Relaxed structures: F-43m SiC(100) on Pm-3m Ca3BiN(100)

10 cells of SiC(100) on 4 of Ca3BiN(100), with [012] along [001]; the film is strained by +0.3% and +0.3% in the plane and −0.2% along its normal. The learned potential PET-MAD placed the film on the substrate, for up to three pairs of terminations. DFT then relaxed up to 6 Å on each side of the interface, with the rest of the substrate held and the rest of the film rigid, and the same atoms of each slab alone.

The interface (20 Bi, 90 C, 60 Ca, 20 N and 90 Si atoms), relaxed in r2SCAN+rVV10:
280
Lattice="0 9.7538 0 -9.7538 0 0 0 0 60.48" pbc="T T F"
Ca -2.958 4.874 7.548
Ca -2.958 9.751 7.548
N -2.409 2.435 7.614
Ca -0.311 2.439 7.62
N -2.409 7.312 7.614
Ca -0.311 7.316 7.62
Bi -9.688 -0.001 9.791
Bi -9.688 4.876 9.791
Ca -2.73 2.436 9.912
Ca -2.73 7.313 9.912
Ca -7.141 2.438 10.055
Bi -4.941 4.874 10.101
Ca -7.141 7.315 10.055
Bi -4.941 9.751 10.101
Ca -0.027 2.438 12.3
Ca -0.027 7.315 12.3
Ca -7.326 0.001 12.396
Ca -2.431 0 12.357
N -7.326 2.437 12.357
N -2.426 2.437 12.415
Ca -7.326 4.878 12.396
Ca -2.431 4.877 12.357
N -7.326 7.314 12.357
N -2.426 7.314 12.415
Ca -4.856 2.437 12.467
Ca -4.856 7.314 12.467
Bi -4.877 0 14.814
Bi 0 0 14.814
Ca -7.315 2.438 14.814
Ca -2.438 2.438 14.814
Bi -4.877 4.877 14.814
Bi 0 4.877 14.814
Ca -7.315 7.315 14.814
Ca -2.438 7.315 14.814
Ca -7.315 0 17.253
Ca -2.438 0 17.253
N -7.315 2.438 17.253
Ca -4.877 2.438 17.253
N -2.438 2.438 17.253
Ca 0 2.438 17.253
Ca -7.315 4.877 17.253
Ca -2.438 4.877 17.253
N -7.315 7.315 17.253
Ca -4.877 7.315 17.253
N -2.438 7.315 17.253
Ca 0 7.315 17.253
Bi -4.877 0 19.691
Bi 0 0 19.691
Ca -7.315 2.438 19.691
Ca -2.438 2.438 19.691
Bi -4.877 4.877 19.691
Bi 0 4.877 19.691
Ca -7.315 7.315 19.691
Ca -2.438 7.315 19.691
Ca -7.315 0 22.13
Ca -2.438 0 22.13
N -7.315 2.438 22.13
Ca -4.877 2.438 22.13
N -2.438 2.438 22.13
Ca 0 2.438 22.13
Ca -7.315 4.877 22.13
Ca -2.438 4.877 22.13
N -7.315 7.315 22.13
Ca -4.877 7.315 22.13
N -2.438 7.315 22.13
Ca 0 7.315 22.13
Bi -4.877 0 24.568
Bi 0 0 24.568
Ca -7.315 2.438 24.568
Ca -2.438 2.438 24.568
Bi -4.877 4.877 24.568
Bi 0 4.877 24.568
Ca -7.315 7.315 24.568
Ca -2.438 7.315 24.568
Ca -9.722 2.423 26.924
Ca -0.022 7.336 26.949
N -7.282 2.429 26.962
Ca -4.869 2.424 27.04
N -2.444 2.453 26.985
Ca -7.283 4.88 27.021
Ca -2.453 4.91 27.002
N -7.33 7.313 26.983
N -2.441 7.313 27.025
Ca -7.294 9.738 26.99
Ca -2.461 9.734 27.033
Ca -4.881 7.33 27.137
Bi -9.751 4.814 29.213
Bi -0.046 0.027 29.257
Ca -2.247 2.492 29.28
Ca -7.34 2.314 29.391
Ca -7.614 7.357 29.445
Bi -4.818 0.002 29.504
Bi -4.848 4.95 29.536
Ca -2.312 7.318 29.561
N -7.235 2.432 31.711
Ca -4.659 2.509 31.714
N -7.875 6.998 31.661
Ca -7.835 4.709 31.99
Ca -9.588 1.517 32.07
Ca -5.659 7.852 32.243
Si -1.346 4.083 32.474
Si -1.863 6.458 32.724
Si -8.512 7.513 33.083
Si -6.959 1.854 33.235
Si -4.651 5.058 33.163
C -0.412 7.079 33.893
C -5.373 2.193 34.031
C -6.263 5.173 34.011
C -3.329 6.144 33.965
C -8.347 1.17 34.115
C -0.19 3.915 34.122
C -7.206 8.129 34.138
C -1.745 3.403 34.201
C -2.217 0.006 34.303
C -3.547 9.324 34.306
Si -4.77 0.84 35.12
Si -1.945 1.746 35.139
Si -8.868 2.621 35.128
Si -5.855 3.677 35.086
Si -0.021 5.6 35.099
Si -6.743 6.615 35.102
Si -3.75 7.577 35.13
Si -0.98 8.489 35.092
Si -2.816 4.676 35.163
Si -7.753 9.526 35.158
C -6.251 0.267 36.209
C -7.341 3.209 36.177
C -4.343 4.157 36.188
C -8.259 6.081 36.164
C -5.274 7.126 36.187
C -9.267 9.03 36.195
C -3.385 1.336 36.296
C -0.484 2.133 36.282
C -1.424 5.196 36.293
C -2.354 8.009 36.308
Si -9.722 0.707 37.337
Si -6.79 1.734 37.282
Si -0.942 3.662 37.329
Si -7.779 4.651 37.291
Si -4.823 5.644 37.286
Si -8.751 7.56 37.277
Si -5.792 8.567 37.297
Si -2.878 9.545 37.325
Si -3.877 2.748 37.356
Si -1.898 6.602 37.4
C -1.428 0.257 38.424
C -8.246 1.23 38.394
C -5.344 2.231 38.407
C -2.4 3.205 38.423
C -9.229 4.162 38.401
C -6.299 5.145 38.377
C -3.385 6.109 38.422
C -0.424 7.093 38.429
C -7.275 8.063 38.374
C -4.342 9.047 38.404
Si -4.837 0.753 39.492
Si -1.911 1.728 39.492
Si -8.739 2.703 39.492
Si -5.813 3.679 39.492
Si -2.886 4.654 39.492
Si -9.714 5.63 39.492
Si -6.788 6.605 39.492
Si -3.862 7.58 39.492
Si -0.936 8.556 39.492
Si -7.763 9.531 39.492
C -6.3 0.265 40.578
C -3.374 1.24 40.578
C -0.448 2.216 40.578
C -7.276 3.191 40.578
C -4.35 4.167 40.578
C -1.423 5.142 40.578
C -8.251 6.117 40.578
C -5.325 7.093 40.578
C -2.399 8.068 40.578
C -9.226 9.043 40.578
Si -9.714 0.753 41.663
Si -6.788 1.728 41.663
Si -3.862 2.703 41.663
Si -0.936 3.679 41.663
Si -7.763 4.654 41.663
Si -4.837 5.63 41.663
Si -1.911 6.605 41.663
Si -8.739 7.58 41.663
Si -5.813 8.556 41.663
Si -2.886 9.531 41.663
C -1.423 0.265 42.749
C -8.251 1.24 42.749
C -5.325 2.216 42.749
C -2.399 3.191 42.749
C -9.226 4.167 42.749
C -6.3 5.142 42.749
C -3.374 6.117 42.749
C -0.448 7.093 42.749
C -7.276 8.068 42.749
C -4.35 9.043 42.749
Si -4.837 0.753 43.835
Si -1.911 1.728 43.835
Si -8.739 2.703 43.835
Si -5.813 3.679 43.835
Si -2.886 4.654 43.835
Si -9.714 5.63 43.835
Si -6.788 6.605 43.835
Si -3.862 7.58 43.835
Si -0.936 8.556 43.835
Si -7.763 9.531 43.835
C -6.3 0.265 44.921
C -3.374 1.24 44.921
C -0.448 2.216 44.921
C -7.276 3.191 44.921
C -4.35 4.167 44.921
C -1.423 5.142 44.921
C -8.251 6.117 44.921
C -5.325 7.093 44.921
C -2.399 8.068 44.921
C -9.226 9.043 44.921
Si -9.714 0.753 46.006
Si -6.788 1.728 46.006
Si -3.862 2.703 46.006
Si -0.936 3.679 46.006
Si -7.763 4.654 46.006
Si -4.837 5.63 46.006
Si -1.911 6.605 46.006
Si -8.739 7.58 46.006
Si -5.813 8.556 46.006
Si -2.886 9.531 46.006
C -1.427 0.278 47.09
C -8.246 1.225 47.089
C -5.329 2.229 47.09
C -2.394 3.175 47.089
C -9.231 4.179 47.09
C -6.296 5.126 47.089
C -3.378 6.13 47.09
C -0.443 7.077 47.089
C -7.28 8.081 47.09
C -4.345 9.028 47.089
Si -4.837 0.751 48.137
Si -8.738 2.701 48.137
Si -2.886 4.652 48.137
Si -6.787 6.603 48.137
Si -0.935 8.554 48.137
Si -1.911 1.726 48.207
Si -5.812 3.677 48.207
Si -9.714 5.628 48.207
Si -3.862 7.579 48.207
Si -7.763 9.53 48.207
C -6.222 0.288 49.266
C -3.452 1.212 49.267
C -0.37 2.239 49.266
C -7.354 3.162 49.267
C -4.272 4.19 49.266
C -1.502 5.113 49.267
C -8.173 6.141 49.266
C -5.403 7.064 49.267
C -2.321 8.091 49.266
C -9.305 9.015 49.267
Si -9.713 0.751 50.369
Si -6.785 1.726 50.371
Si -3.861 2.702 50.369
Si -0.933 3.676 50.371
Si -7.763 4.653 50.369
Si -4.835 5.627 50.371
Si -1.91 6.603 50.369
Si -8.736 7.578 50.371
Si -5.812 8.554 50.369
Si -2.884 9.529 50.371
C -8.041 0.608 51.307
C -1.632 0.894 51.305
C -2.189 2.558 51.307
C -5.533 2.845 51.305
C -6.09 4.509 51.307
C -9.435 4.796 51.305
C -0.238 6.46 51.307
C -3.583 6.747 51.305
C -4.139 8.411 51.307
C -7.484 8.697 51.305
Si -1.912 1.729 52.944
Si -5.813 3.68 52.944
Si -9.715 5.631 52.944
Si -3.863 7.582 52.944
Si -7.764 9.533 52.944

The strained slab of F-43m SiC(100) alone (90 C and 90 Si atoms), relaxed in r2SCAN+rVV10:
180
Lattice="0 9.7538 0 -9.7538 0 0 0 0 33.6" pbc="T T F"
Si -0.909 3.773 6.538
Si -6.785 1.746 6.603
Si -4.975 5.977 7.11
Si -1.704 6.041 7.165
Si -8.471 7.062 7.263
C -3.322 6.112 8.105
C -0.428 7.021 8.12
C -6.197 5.214 8.182
C -7.317 8.039 8.182
C -7.563 1.488 8.278
C -5.988 2.009 8.275
C -1.694 3.447 8.305
C -0.143 3.936 8.323
C -2.201 0.013 8.419
C -3.522 9.343 8.435
Si -4.81 0.809 9.207
Si -1.914 1.763 9.191
Si -8.732 2.697 9.211
Si -5.913 3.674 9.189
Si -6.745 6.623 9.234
Si -3.725 7.612 9.232
Si -0.971 8.503 9.2
Si -7.637 9.567 9.174
Si -2.813 4.657 9.272
Si -9.748 5.548 9.315
C -9.202 9.078 10.216
C -6.22 0.216 10.345
C -0.411 2.113 10.318
C -4.353 4.151 10.251
C -8.235 6.102 10.325
C -5.257 7.136 10.296
C -3.387 1.373 10.355
C -7.319 3.26 10.361
C -1.434 5.185 10.445
C -2.332 8.014 10.427
Si -9.685 0.719 11.412
Si -6.773 1.735 11.396
Si -3.868 2.755 11.443
Si -0.914 3.645 11.421
Si -4.809 5.644 11.381
Si -8.725 7.6 11.376
Si -5.764 8.555 11.433
Si -2.866 9.567 11.412
Si -7.757 4.676 11.452
Si -1.885 6.605 11.519
C -1.402 0.27 12.509
C -8.227 1.235 12.5
C -5.324 2.235 12.511
C -2.384 3.204 12.517
C -9.219 4.168 12.52
C -6.27 5.162 12.499
C -3.376 6.115 12.53
C -0.401 7.115 12.528
C -7.257 8.072 12.49
C -4.314 9.058 12.517
Si -4.817 0.762 13.598
Si -1.89 1.737 13.598
Si -8.718 2.713 13.598
Si -5.792 3.688 13.598
Si -2.866 4.664 13.598
Si -9.694 5.639 13.598
Si -6.767 6.614 13.598
Si -3.841 7.59 13.598
Si -0.915 8.565 13.598
Si -7.743 9.54 13.598
C -6.28 0.274 14.684
C -3.353 1.25 14.684
C -0.427 2.225 14.684
C -7.255 3.2 14.684
C -4.329 4.176 14.684
C -1.403 5.151 14.684
C -8.23 6.127 14.684
C -5.304 7.102 14.684
C -2.378 8.077 14.684
C -9.206 9.053 14.684
Si -9.694 0.762 15.77
Si -6.767 1.737 15.77
Si -3.841 2.713 15.77
Si -0.915 3.688 15.77
Si -7.743 4.664 15.77
Si -4.817 5.639 15.77
Si -1.89 6.614 15.77
Si -8.718 7.59 15.77
Si -5.792 8.565 15.77
Si -2.866 9.54 15.77
C -1.403 0.274 16.856
C -8.23 1.25 16.856
C -5.304 2.225 16.856
C -2.378 3.2 16.856
C -9.206 4.176 16.856
C -6.28 5.151 16.856
C -3.353 6.127 16.856
C -0.427 7.102 16.856
C -7.255 8.077 16.856
C -4.329 9.053 16.856
Si -4.817 0.762 17.942
Si -1.89 1.737 17.942
Si -8.718 2.713 17.942
Si -5.792 3.688 17.942
Si -2.866 4.664 17.942
Si -9.694 5.639 17.942
Si -6.767 6.614 17.942
Si -3.841 7.59 17.942
Si -0.915 8.565 17.942
Si -7.743 9.54 17.942
C -6.28 0.274 19.027
C -3.353 1.25 19.027
C -0.427 2.225 19.027
C -7.255 3.2 19.027
C -4.329 4.176 19.027
C -1.403 5.151 19.027
C -8.23 6.127 19.027
C -5.304 7.102 19.027
C -2.378 8.077 19.027
C -9.206 9.053 19.027
Si -9.694 0.762 20.113
Si -6.767 1.737 20.113
Si -3.841 2.713 20.113
Si -0.915 3.688 20.113
Si -7.743 4.664 20.113
Si -4.817 5.639 20.113
Si -1.89 6.614 20.113
Si -8.718 7.59 20.113
Si -5.792 8.565 20.113
Si -2.866 9.54 20.113
C -1.407 0.287 21.197
C -8.226 1.234 21.196
C -5.308 2.238 21.197
C -2.373 3.185 21.196
C -9.21 4.189 21.197
C -6.275 5.136 21.196
C -3.358 6.14 21.197
C -0.423 7.086 21.196
C -7.259 8.09 21.197
C -4.324 9.037 21.196
Si -4.816 0.76 22.244
Si -8.717 2.711 22.244
Si -2.865 4.662 22.244
Si -6.767 6.612 22.244
Si -0.914 8.563 22.244
Si -1.89 1.736 22.314
Si -5.792 3.687 22.314
Si -9.693 5.637 22.314
Si -3.841 7.588 22.314
Si -7.742 9.539 22.314
C -6.202 0.298 23.372
C -3.432 1.221 23.374
C -0.349 2.248 23.372
C -7.333 3.172 23.374
C -4.251 4.199 23.372
C -1.481 5.122 23.374
C -8.152 6.15 23.372
C -5.382 7.073 23.374
C -2.3 8.101 23.372
C -9.284 9.024 23.374
Si -9.693 0.76 24.476
Si -6.765 1.735 24.478
Si -3.84 2.711 24.476
Si -0.912 3.686 24.478
Si -7.742 4.662 24.476
Si -4.814 5.636 24.478
Si -1.89 6.613 24.476
Si -8.716 7.587 24.478
Si -5.791 8.563 24.476
Si -2.863 9.538 24.478
C -8.02 0.617 25.414
C -1.611 0.904 25.412
C -2.168 2.568 25.414
C -5.513 2.855 25.412
C -6.069 4.519 25.414
C -9.414 4.805 25.412
C -0.217 6.469 25.414
C -3.562 6.756 25.412
C -4.119 8.42 25.414
C -7.463 8.707 25.412
Si -1.891 1.739 27.051
Si -5.793 3.69 27.051
Si -9.694 5.64 27.051
Si -3.842 7.591 27.051
Si -7.743 9.542 27.051

The interface (20 Bi, 90 C, 60 Ca, 20 N and 90 Si atoms), relaxed in r2SCAN+rVV10:
280
Lattice="0 9.7538 0 -9.7538 0 0 0 0 60.48" pbc="T T F"
Ca -2.958 4.874 7.504
Ca -2.958 9.751 7.504
N -2.409 2.435 7.57
Ca -0.311 2.439 7.576
N -2.409 7.312 7.57
Ca -0.311 7.316 7.576
Bi -9.688 -0.001 9.747
Bi -9.688 4.876 9.747
Ca -2.73 2.436 9.868
Ca -2.73 7.313 9.868
Ca -7.141 2.438 10.011
Ca -7.141 7.315 10.011
Bi -4.941 4.874 10.057
Bi -4.941 9.751 10.057
Ca -2.431 0 12.313
N -7.326 2.437 12.314
Ca -0.027 2.438 12.257
Ca -2.431 4.877 12.313
N -7.326 7.314 12.314
Ca -0.027 7.315 12.257
Ca -7.326 0.001 12.352
Ca -4.856 2.437 12.423
N -2.426 2.437 12.371
Ca -7.326 4.878 12.352
Ca -4.856 7.314 12.423
N -2.426 7.314 12.371
Bi -4.877 0 14.77
Bi 0 0 14.77
Ca -7.315 2.438 14.77
Ca -2.438 2.438 14.77
Bi -4.877 4.877 14.77
Bi 0 4.877 14.77
Ca -7.315 7.315 14.77
Ca -2.438 7.315 14.77
Ca -7.315 0 17.209
Ca -2.438 0 17.209
N -7.315 2.438 17.209
Ca -4.877 2.438 17.209
N -2.438 2.438 17.209
Ca 0 2.438 17.209
Ca -7.315 4.877 17.209
Ca -2.438 4.877 17.209
N -7.315 7.315 17.209
Ca -4.877 7.315 17.209
N -2.438 7.315 17.209
Ca 0 7.315 17.209
Bi -4.877 0 19.647
Bi 0 0 19.647
Ca -7.315 2.438 19.647
Ca -2.438 2.438 19.647
Bi -4.877 4.877 19.647
Bi 0 4.877 19.647
Ca -7.315 7.315 19.647
Ca -2.438 7.315 19.647
Ca -7.315 0 22.086
Ca -2.438 0 22.086
N -7.315 2.438 22.086
Ca -4.877 2.438 22.086
N -2.438 2.438 22.086
Ca 0 2.438 22.086
Ca -7.315 4.877 22.086
Ca -2.438 4.877 22.086
N -7.315 7.315 22.086
Ca -4.877 7.315 22.086
N -2.438 7.315 22.086
Ca 0 7.315 22.086
Bi -4.877 0 24.524
Bi 0 0 24.524
Ca -7.315 2.438 24.524
Ca -2.438 2.438 24.524
Bi -4.877 4.877 24.524
Bi 0 4.877 24.524
Ca -7.315 7.315 24.524
Ca -2.438 7.315 24.524
Ca -9.736 2.452 26.883
Ca -0.027 7.295 26.881
Ca -7.299 9.753 26.923
N -7.308 2.423 26.957
Ca -4.884 2.446 27.042
N -2.447 2.446 26.999
Ca -7.31 4.859 26.992
Ca -2.462 4.881 26.965
N -7.333 7.317 26.98
N -2.467 7.308 27.014
Ca -2.488 9.752 26.965
Ca -4.9 7.301 27.057
Bi -0.061 0.003 29.142
Bi -0.009 4.868 29.238
Ca -7.406 2.337 29.333
Ca -2.217 2.483 29.294
Ca -7.562 7.344 29.272
Ca -2.343 7.307 29.353
Bi -4.917 9.745 29.501
Bi -4.95 4.876 29.568
N -7.804 2.234 31.77
Ca -7.918 4.845 31.948
Ca -5.277 7.464 32.045
Ca -4.188 2.324 32.078
Ca -8.999 9.553 32.097
N -8.655 7.183 32.198
C -7.929 2.193 32.956
C -9.308 7.001 33.247
C -2.053 2.904 33.308
C -5.894 5.233 33.392
C -3.986 9.014 33.357
Si -7.129 9.139 34.444
Si -4.356 0.618 34.527
Si -1.44 1.625 34.454
Si -5.398 3.807 34.462
Si -2.311 4.157 34.52
Si -0.488 8.635 34.505
Si -8.342 2.983 34.62
Si -9.153 5.403 34.577
Si -6.309 6.551 34.617
Si -3.513 7.882 34.616
C -0.974 5.049 35.543
C -5.832 0.183 35.613
C -2.877 1.138 35.617
C -9.707 2.135 35.567
C -6.785 3.153 35.605
C -3.862 4.111 35.566
C -1.912 7.984 35.57
C -8.716 8.938 35.586
C -7.783 6.046 35.685
C -4.808 7.035 35.663
Si -9.184 0.668 36.65
Si -6.321 1.649 36.654
Si -3.386 2.61 36.67
Si -0.463 3.584 36.699
Si -7.262 4.593 36.736
Si -4.313 5.561 36.688
Si -1.443 6.517 36.659
Si -8.279 7.511 36.711
Si -5.333 8.507 36.73
Si -2.394 9.466 36.711
C -0.911 0.189 37.761
C -7.762 1.171 37.772
C -4.85 2.138 37.759
C -1.922 3.11 37.771
C -8.75 4.088 37.785
C -5.789 5.07 37.784
C -2.872 6.038 37.783
C -9.742 7.005 37.774
C -6.8 7.993 37.794
C -3.852 8.969 37.8
Si -4.35 0.682 38.864
Si -1.419 1.645 38.86
Si -8.255 2.621 38.865
Si -5.322 3.599 38.861
Si -2.396 4.576 38.867
Si -9.236 5.555 38.867
Si -6.298 6.53 38.868
Si -3.371 7.501 38.87
Si -0.451 8.477 38.86
Si -7.278 9.461 38.865
C -5.813 0.188 39.951
C -2.887 1.163 39.951
C -9.715 2.139 39.951
C -6.788 3.114 39.951
C -3.862 4.09 39.951
C -0.936 5.065 39.951
C -7.764 6.04 39.951
C -4.838 7.016 39.951
C -1.911 7.991 39.951
C -8.739 8.966 39.951
Si -9.227 0.676 41.037
Si -6.301 1.651 41.037
Si -3.375 2.626 41.037
Si -0.448 3.602 41.037
Si -7.276 4.577 41.037
Si -4.35 5.553 41.037
Si -1.424 6.528 41.037
Si -8.252 7.503 41.037
Si -5.325 8.479 41.037
Si -2.399 9.454 41.037
C -0.936 0.188 42.123
C -7.764 1.163 42.123
C -4.838 2.139 42.123
C -1.911 3.114 42.123
C -8.739 4.09 42.123
C -5.813 5.065 42.123
C -2.887 6.04 42.123
C -9.715 7.016 42.123
C -6.788 7.991 42.123
C -3.862 8.966 42.123
Si -4.35 0.676 43.208
Si -1.424 1.651 43.208
Si -8.252 2.626 43.208
Si -5.325 3.602 43.208
Si -2.399 4.577 43.208
Si -9.227 5.553 43.208
Si -6.301 6.528 43.208
Si -3.375 7.503 43.208
Si -0.448 8.479 43.208
Si -7.276 9.454 43.208
C -5.813 0.188 44.294
C -2.887 1.163 44.294
C -9.715 2.139 44.294
C -6.788 3.114 44.294
C -3.862 4.09 44.294
C -0.936 5.065 44.294
C -7.764 6.04 44.294
C -4.838 7.016 44.294
C -1.911 7.991 44.294
C -8.739 8.966 44.294
Si -9.227 0.676 45.38
Si -6.301 1.651 45.38
Si -3.375 2.626 45.38
Si -0.448 3.602 45.38
Si -7.276 4.577 45.38
Si -4.35 5.553 45.38
Si -1.424 6.528 45.38
Si -8.252 7.503 45.38
Si -5.325 8.479 45.38
Si -2.399 9.454 45.38
C -0.936 0.188 46.466
C -7.764 1.163 46.466
C -4.838 2.139 46.466
C -1.911 3.114 46.466
C -8.739 4.09 46.466
C -5.813 5.065 46.466
C -2.887 6.04 46.466
C -9.715 7.016 46.466
C -6.788 7.991 46.466
C -3.862 8.966 46.466
Si -4.348 0.676 47.542
Si -1.424 1.651 47.542
Si -8.25 2.627 47.542
Si -5.326 3.601 47.542
Si -2.397 4.578 47.542
Si -9.227 5.552 47.542
Si -6.299 6.529 47.542
Si -3.375 7.503 47.542
Si -0.447 8.479 47.542
Si -7.277 9.454 47.542
C -5.812 0.187 48.63
C -2.886 1.163 48.637
C -9.714 2.138 48.63
C -6.788 3.114 48.637
C -3.861 4.088 48.63
C -0.935 5.065 48.637
C -7.763 6.039 48.63
C -4.837 7.015 48.637
C -1.911 7.99 48.63
C -8.738 8.966 48.637
Si -9.23 0.686 49.709
Si -6.296 1.639 49.706
Si -3.378 2.636 49.709
Si -0.444 3.589 49.706
Si -7.28 4.587 49.709
Si -4.346 5.54 49.706
Si -1.427 6.538 49.709
Si -8.247 7.491 49.706
Si -5.329 8.489 49.709
Si -2.395 9.442 49.706
C -0.939 0.184 50.805
C -7.762 1.161 50.804
C -4.841 2.135 50.805
C -1.909 3.112 50.804
C -8.742 4.086 50.805
C -5.811 5.063 50.804
C -2.89 6.037 50.805
C -9.712 7.014 50.804
C -6.792 7.987 50.805
C -3.86 8.964 50.804
Si -4.091 0.759 51.846
Si -7.992 2.709 51.846
Si -2.14 4.66 51.846
Si -6.041 6.611 51.846
Si -0.189 8.562 51.846
Si -1.67 1.566 51.855
Si -5.571 3.516 51.855
Si -9.473 5.467 51.855
Si -3.621 7.418 51.855
Si -7.522 9.369 51.855
C -2.897 1.194 53.006
C -6.798 3.144 53.006
C -0.946 5.095 53.006
C -4.848 7.046 53.006
C -8.749 8.997 53.006

The strained slab of F-43m SiC(100) alone (90 C and 90 Si atoms), relaxed in r2SCAN+rVV10:
180
Lattice="0 9.7538 0 -9.7538 0 0 0 0 33.6" pbc="T T F"
C -7.717 1.193 6.984
C -5.459 4.984 7.059
Si -2.376 6.33 7.162
C -0.597 6.998 7.207
C -0.758 2.797 7.761
Si -8.414 2.41 8.006
Si -4.558 1.091 8.123
Si -1.433 1.124 8.074
Si -5.292 3.543 8.073
Si -6.017 6.204 8.125
Si -7.464 -0.001 8.174
Si -2.08 4.259 8.195
Si -9.389 5.903 8.226
Si -0.642 8.549 8.172
C -3.218 7.259 8.548
C -5.853 0.146 9.139
C -6.9 3.124 9.109
C -7.716 6.104 9.088
C -4.617 7.073 9.123
C -2.968 1.102 9.192
C -3.737 3.998 9.177
C -8.827 8.943 9.204
C -0.068 2.166 9.255
C -2.112 7.979 9.299
C -0.845 5.057 9.355
Si -6.375 1.664 10.236
Si -7.298 4.574 10.215
Si -4.271 5.491 10.229
Si -5.307 8.481 10.24
Si -9.32 0.65 10.292
Si -3.356 2.58 10.299
Si -8.248 7.521 10.267
Si -2.518 9.449 10.344
Si -0.437 3.596 10.404
Si -1.436 6.532 10.351
C -7.819 1.152 11.35
C -4.878 2.122 11.345
C -5.808 5.058 11.303
C -6.779 7.977 11.334
C -0.998 0.165 11.389
C -1.927 3.091 11.424
C -8.709 4.09 11.403
C -2.898 6.018 11.403
C -9.701 7.019 11.388
C -3.932 8.961 11.425
Si -5.347 3.595 12.435
Si -6.307 6.511 12.433
Si -7.293 9.44 12.443
Si -4.391 0.674 12.47
Si -1.446 1.632 12.483
Si -8.259 2.614 12.469
Si -2.421 4.559 12.483
Si -9.234 5.548 12.471
Si -3.404 7.491 12.472
Si -0.467 8.469 12.468
C -5.832 0.176 13.55
C -2.906 1.151 13.55
C -9.734 2.127 13.55
C -6.807 3.102 13.55
C -3.881 4.077 13.55
C -0.955 5.053 13.55
C -7.783 6.028 13.55
C -4.857 7.004 13.55
C -1.931 7.979 13.55
C -8.758 8.954 13.55
Si -9.246 0.664 14.636
Si -6.32 1.639 14.636
Si -3.394 2.614 14.636
Si -0.468 3.59 14.636
Si -7.295 4.565 14.636
Si -4.369 5.54 14.636
Si -1.443 6.516 14.636
Si -8.271 7.491 14.636
Si -5.345 8.467 14.636
Si -2.418 9.442 14.636
C -0.955 0.176 15.722
C -7.783 1.151 15.722
C -4.857 2.127 15.722
C -1.931 3.102 15.722
C -8.758 4.077 15.722
C -5.832 5.053 15.722
C -2.906 6.028 15.722
C -9.734 7.004 15.722
C -6.807 7.979 15.722
C -3.881 8.954 15.722
Si -4.369 0.664 16.808
Si -1.443 1.639 16.808
Si -8.271 2.614 16.808
Si -5.345 3.59 16.808
Si -2.418 4.565 16.808
Si -9.246 5.54 16.808
Si -6.32 6.516 16.808
Si -3.394 7.491 16.808
Si -0.468 8.467 16.808
Si -7.295 9.442 16.808
C -5.832 0.176 17.893
C -2.906 1.151 17.893
C -9.734 2.127 17.893
C -6.807 3.102 17.893
C -3.881 4.077 17.893
C -0.955 5.053 17.893
C -7.783 6.028 17.893
C -4.857 7.004 17.893
C -1.931 7.979 17.893
C -8.758 8.954 17.893
Si -9.246 0.664 18.979
Si -6.32 1.639 18.979
Si -3.394 2.614 18.979
Si -0.468 3.59 18.979
Si -7.295 4.565 18.979
Si -4.369 5.54 18.979
Si -1.443 6.516 18.979
Si -8.271 7.491 18.979
Si -5.345 8.467 18.979
Si -2.418 9.442 18.979
C -0.955 0.176 20.065
C -7.783 1.151 20.065
C -4.857 2.127 20.065
C -1.931 3.102 20.065
C -8.758 4.077 20.065
C -5.832 5.053 20.065
C -2.906 6.028 20.065
C -9.734 7.004 20.065
C -6.807 7.979 20.065
C -3.881 8.954 20.065
Si -4.367 0.664 21.142
Si -1.443 1.639 21.142
Si -8.269 2.615 21.142
Si -5.345 3.589 21.142
Si -2.417 4.566 21.142
Si -9.246 5.54 21.142
Si -6.318 6.516 21.142
Si -3.394 7.491 21.142
Si -0.466 8.467 21.142
Si -7.296 9.442 21.142
C -5.831 0.175 22.229
C -2.905 1.151 22.236
C -9.733 2.126 22.229
C -6.807 3.102 22.236
C -3.881 4.076 22.229
C -0.954 5.053 22.236
C -7.782 6.027 22.229
C -4.856 7.003 22.236
C -1.93 7.978 22.229
C -8.758 8.954 22.236
Si -9.25 0.674 23.308
Si -6.316 1.627 23.305
Si -3.397 2.624 23.308
Si -0.463 3.577 23.305
Si -7.299 4.575 23.308
Si -4.365 5.528 23.305
Si -1.446 6.526 23.308
Si -8.266 7.479 23.305
Si -5.348 8.477 23.308
Si -2.414 9.43 23.305
C -0.958 0.172 24.404
C -7.781 1.149 24.404
C -4.86 2.123 24.404
C -1.929 3.1 24.404
C -8.761 4.074 24.404
C -5.83 5.051 24.404
C -2.909 6.025 24.404
C -9.732 7.002 24.404
C -6.811 7.975 24.404
C -3.879 8.953 24.404
Si -4.11 0.747 25.445
Si -8.011 2.697 25.445
Si -2.159 4.648 25.445
Si -6.061 6.599 25.445
Si -0.208 8.55 25.445
Si -1.689 1.554 25.455
Si -5.59 3.504 25.455
Si -9.492 5.455 25.455
Si -3.64 7.406 25.455
Si -7.541 9.357 25.455
C -2.916 1.182 26.605
C -6.817 3.132 26.605
C -0.965 5.083 26.605
C -4.867 7.034 26.605
C -8.768 8.985 26.605
